Relaxed structures: P63/mmc CrSb(0001) on R3m InSe(0001)

1 cell of CrSb(0001) on 1 of InSe(0001), with [2-1-10] along [1-210]; the film is strained by −3.3% and −3.3% in the plane and +3.7% along its normal. The learned potential PET-MAD placed the film on the substrate, for up to three pairs of terminations. DFT then relaxed up to 6 Å on each side of the interface, with the rest of the substrate held and the rest of the film rigid, and the same atoms of each slab alone.

The interface (5 Cr, 6 In, 5 Sb and 6 Se atoms), relaxed in r2SCAN+rVV10:
22
Lattice="4.022 0 0 -2.011 3.4832 0 0 0 50.4" pbc="T T F"
Se 0.005 0.006 7.021
In 0.005 2.328 8.294
In 0 2.322 11.09
Se 0 0 12.36
Se 0 2.322 15.464
In 2.011 1.161 16.734
In 2.011 1.161 19.522
Se 0 2.322 20.793
Se 2.011 1.161 23.897
In 0.003 0.001 25.201
In -0.004 2.339 27.305
Se 2.028 1.184 29.295
Cr 0.022 2.346 30.583
Sb 0.026 0.023 32.065
Cr 0.026 2.346 33.473
Sb 2.036 1.187 34.881
Cr 0.024 2.348 36.307
Sb 0.024 0.026 37.733
Cr 0.024 2.348 39.159
Sb 2.035 1.187 40.585
Cr 0.024 2.348 42.01
Sb 0.024 0.026 43.436

The strained slab of P63/mmc CrSb(0001) alone (5 Cr and 5 Sb atoms), relaxed in r2SCAN+rVV10:
10
Lattice="4.022 0 0 -2.011 3.4832 0 0 0 25.92" pbc="T T F"
Cr 0.022 2.354 6.548
Sb 0.022 0.032 7.957
Cr 0.022 2.353 9.4
Sb 2.034 1.192 10.811
Cr 0.023 2.353 12.247
Sb 0.023 0.031 13.673
Cr 0.023 2.353 15.099
Sb 2.034 1.192 16.524
Cr 0.023 2.353 17.95
Sb 0.023 0.031 19.376
